Relaxed structures: Pd3Bi with Ag on 5 of 24 Pd sites

The cell and atoms relaxed within their starting symmetry. The learned potential PET-MAD chose the sites of any additives.

The crystal (Ag5Bi8Pd19), relaxed in r2SCAN:
{"group": "C2", "cell": {"a": 12.726, "b": 9.552, "c": 11.359, "beta": 123.97}, "sites": [["Ag", "2b", 0, 0.6578, 0.5], ["Ag", "4c", 0.1217, 0.8707, 0.2468], ["Ag", "4c", 0.2443, 0.5981, 0.9977], ["Bi", "2a", 0, 0.0995, 0], ["Bi", "2a", 0, 0.5939, 0], ["Bi", "4c", 0.1143, 0.3673, 0.7399], ["Bi", "4c", 0.1323, 0.8696, 0.7501], ["Bi", "4c", 0.2395, 0.1656, 0.4902], ["Pd", "2b", 0, 0.1693, 0.5], ["Pd", "4c", 0.0061, 0.6208, 0.254], ["Pd", "4c", 0.0069, 0.1145, 0.7564], ["Pd", "4c", 0.1185, 0.9184, 0.495], ["Pd", "4c", 0.1219, 0.3415, 0.9961], ["Pd", "4c", 0.1286, 0.3676, 0.253], ["Pd", "4c", 0.1293, 0.8472, 0.002], ["Pd", "4c", 0.1338, 0.4223, 0.5035], ["Pd", "4c", 0.2482, 0.622, 0.2518], ["Pd", "4c", 0.2497, 0.1143, 0.2458]]}
